Relaxed structures: P-4m2 AlGaAs2(100) [zincblende (110)] on F-43m InP(110)

1 cell of AlGaAs2(100) on 1 of InP(110), with [010] along [1-10]; the film is strained by +4.2% and +3.8% in the plane and −1.9% along its normal. The learned potential PET-MAD placed the film on the substrate, for up to three pairs of terminations. DFT then relaxed up to 6 Å on each side of the interface, with the rest of the substrate held and the rest of the film rigid, and the same atoms of each slab alone.

The interface (6 Al, 12 As, 6 Ga, 11 In and 11 P atoms), relaxed in r2SCAN+rVV10:
46
Lattice="4.162 0 0 0 5.886 0 0 0 60.48" pbc="T T F"
P 2.079 4.235 7.868
In 4.16 5.468 8.529
In 2.084 2.93 10.089
P 0.002 1.466 10.189
P 2.082 4.383 12.223
In 0.002 5.865 12.283
P 0 1.472 14.329
In 2.081 2.943 14.329
In 0 0 16.41
P 2.081 4.415 16.41
P 0 1.472 18.491
In 2.081 2.943 18.491
In 0 0 20.572
P 2.081 4.415 20.572
P 0 1.472 22.653
In 2.081 2.943 22.653
P 2.082 4.409 24.74
In 0.001 5.878 24.723
P 0.002 1.465 26.798
In 2.083 2.938 26.825
In 0.004 0.013 28.889
P 2.085 4.403 28.924
As 0.005 1.682 30.935
Al 2.086 3.076 30.884
As 2.087 4.608 32.836
Ga 0.006 0.151 32.868
As 0.006 1.668 34.819
Al 2.088 3.099 34.805
Ga 0.005 0.164 36.779
As 2.088 4.599 36.778
As 0.008 1.681 38.739
Al 2.087 3.101 38.739
Ga 0.005 0.164 40.699
As 2.088 4.599 40.699
As 0.008 1.681 42.659
Al 2.087 3.101 42.66
Ga 0.005 0.164 44.62
As 2.088 4.599 44.62
As 0.008 1.681 46.58
Al 2.087 3.101 46.58
Ga 0.011 0.154 48.526
As 2.093 4.583 48.552
As 0.012 1.695 50.5
Al 2.094 3.114 50.582
Ga 0.01 5.636 51.976
As 2.093 4.481 52.64

The strained slab of P-4m2 AlGaAs2(100) [zincblende (110)] alone (6 Al, 12 As and 6 Ga atoms), relaxed in r2SCAN+rVV10:
24
Lattice="4.162 0 0 0 5.886 0 0 0 35.84" pbc="T T F"
As 0.006 1.534 6.954
Al 2.087 2.688 7.593
Ga 0.008 0.17 9.017
As 2.09 4.625 9.069
As 0.009 1.644 11.037
Al 2.09 3.091 11.054
Ga 0.007 0.159 13.014
As 2.09 4.595 13.014
As 0.01 1.676 14.975
Al 2.09 3.096 14.975
Ga 0.007 0.159 16.935
As 2.09 4.595 16.935
As 0.01 1.676 18.895
Al 2.09 3.096 18.895
Ga 0.007 0.159 20.856
As 2.09 4.595 20.855
As 0.01 1.676 22.816
Al 2.09 3.096 22.816
Ga 0.013 0.15 24.762
As 2.095 4.579 24.788
As 0.014 1.69 26.736
Al 2.096 3.109 26.817
Ga 0.012 5.632 28.211
As 2.096 4.476 28.876

The interface (6 Al, 12 As, 6 Ga, 11 In and 11 P atoms), relaxed in r2SCAN+rVV10:
46
Lattice="4.162 0 0 0 5.886 0 0 0 60.48" pbc="T T F"
P 2.079 4.235 7.876
In 4.16 5.468 8.537
In 2.084 2.93 10.096
P 0.002 1.466 10.196
P 2.082 4.383 12.23
In 0.002 5.865 12.29
P 0 1.472 14.336
In 2.081 2.943 14.336
In 0 0 16.417
P 2.081 4.415 16.417
P 0 1.472 18.498
In 2.081 2.943 18.498
In 0 0 20.579
P 2.081 4.415 20.579
P 0 1.472 22.66
In 2.081 2.943 22.66
P 2.074 4.409 24.748
In 4.155 5.879 24.73
P 4.149 1.468 26.803
In 2.068 2.941 26.836
In 4.145 0.021 28.895
P 2.063 4.412 28.931
As 4.142 1.689 30.941
Ga 2.061 3.09 30.891
As 2.058 4.621 32.844
Al 4.139 0.161 32.87
As 4.137 1.674 34.826
Ga 2.056 3.109 34.812
Al 4.134 0.157 36.78
As 2.055 4.622 36.779
As 4.135 1.655 38.74
Ga 2.052 3.106 38.74
Al 4.134 0.157 40.7
As 2.055 4.622 40.7
As 4.135 1.655 42.66
Ga 2.052 3.106 42.661
Al 4.134 0.157 44.621
As 2.055 4.622 44.621
As 4.135 1.655 46.581
Ga 2.052 3.106 46.581
Al 4.136 0.145 48.536
As 2.055 4.593 48.55
As 4.14 1.677 50.509
Ga 2.06 3.113 50.567
Al 4.135 5.638 52.002
As 2.056 4.476 52.63

The strained slab of P-4m2 AlGaAs2(100) [zincblende (110)] alone (6 Al, 12 As and 6 Ga atoms), relaxed in r2SCAN+rVV10:
24
Lattice="4.162 0 0 0 5.886 0 0 0 35.84" pbc="T T F"
As 4.125 1.548 6.968
Ga 2.044 2.696 7.637
Al 4.126 0.177 9.025
As 2.046 4.645 9.099
As 4.128 1.65 11.048
Ga 2.047 3.098 11.075
Al 4.125 0.157 13.023
As 2.045 4.622 13.023
As 4.125 1.655 14.983
Ga 2.043 3.105 14.983
Al 4.125 0.157 16.944
As 2.045 4.622 16.943
As 4.125 1.655 18.904
Ga 2.043 3.105 18.904
Al 4.125 0.157 20.864
As 2.045 4.622 20.864
As 4.125 1.655 22.824
Ga 2.043 3.105 22.825
Al 4.126 0.145 24.78
As 2.046 4.593 24.794
As 4.13 1.677 26.752
Ga 2.051 3.112 26.81
Al 4.125 5.638 28.245
As 2.046 4.476 28.873
